Relaxed structures: In0.4375Ga0.5625As/AlAs0.25Sb0.75 on In0.875Al0.125As(001)

Each layer is strained to the substrate's lattice, and an alloy is one quasirandom cell.

A superlattice of the two layers (Al24As30Ga14In10Sb18), relaxed in r2SCAN:
96
Lattice="8.5334 0 0 0 8.5334 0 0 0 35.0437" pbc="T T T"
In 0.008 4.217 0.639
In 8.51 0.041 0.7
Ga 4.255 4.288 0.697
Ga 4.28 8.511 0.792
As 2.225 4.341 2.094
As 6.304 4.257 2.111
As 2.203 8.45 2.146
As 6.322 0.012 2.21
Ga 6.34 2.167 3.525
Ga 2.165 6.374 3.496
Ga 6.369 6.37 3.485
In 2.179 2.15 3.57
As 8.527 6.308 4.78
As 8.409 2.235 4.894
As 4.274 6.393 4.873
As 4.383 2.135 5.024
Ga 4.299 4.309 6.271
Ga 8.487 4.309 6.255
Ga 4.31 8.488 6.277
In 8.492 8.501 6.276
As 2.14 4.27 7.536
As 2.246 0.002 7.625
As 6.38 4.375 7.656
As 6.287 8.426 7.746
In 2.204 2.164 9.13
In 6.343 2.158 9.134
In 2.194 6.375 9.122
Ga 6.343 6.376 9.125
As 8.424 6.392 10.441
As 0.006 2.139 10.567
As 4.383 6.372 10.652
As 4.277 2.154 10.777
In 8.482 4.31 12.037
Ga 4.312 8.491 12.034
In 8.495 8.488 12.011
Ga 4.319 4.304 12.083
As 2.225 4.391 13.4
As 2.233 8.41 13.377
As 6.306 8.528 13.511
As 6.31 4.271 13.576
In 2.169 2.129 14.767
Ga 2.185 6.406 14.826
Ga 6.355 2.103 14.875
Ga 6.353 6.431 14.891
As 0.027 6.429 16.147
As 8.467 2.107 16.209
As 4.322 2.111 16.303
As 4.241 6.423 16.278
Al 8.524 4.285 17.45
Al 4.178 0.009 17.645
Al 4.272 4.26 17.558
Al 0.078 8.519 17.551
As 2.093 0.022 19.036
Sb 2.093 4.257 19.047
Sb 6.438 4.269 19.07
Sb 6.429 8.527 19.071
Al 2.026 2.035 20.535
Al 2.112 6.513 20.476
Al 6.522 2.127 20.631
Al 6.411 6.402 20.615
As 0.03 2.112 22.049
Sb 4.251 2.118 22.025
Sb 0.034 6.413 22.125
Sb 4.227 6.416 22.1
Al 0.022 4.127 23.531
Al 4.264 0.037 23.641
Al 0.006 0.133 23.553
Al 4.248 4.231 23.616
Sb 6.424 4.204 25.15
Sb 2.109 0.066 25.161
Sb 6.427 0.064 25.155
Sb 2.11 4.197 25.159
Al 2.111 6.398 26.613
Al 6.424 6.412 26.635
Al 2.127 2.132 26.816
Al 6.407 2.118 26.83
As 0.019 2.114 28.188
As 4.249 2.112 28.152
Sb 0.016 6.415 28.208
Sb 4.252 6.416 28.172
Al 0.011 4.147 29.607
Al 4.258 4.131 29.575
Al 0.098 0.116 29.679
Al 4.165 0.134 29.655
As 2.14 0.083 31.126
Sb 6.388 0.078 31.124
Sb 6.388 4.186 31.143
Sb 2.149 4.219 31.162
Al 2.18 6.534 32.513
Al 6.354 6.409 32.572
Al 2.07 2.033 32.697
Al 6.48 2.118 32.803
Sb 0.01 6.425 34
As 0.034 2.102 34.108
Sb 4.261 6.437 34.191
Sb 4.247 2.099 34.274
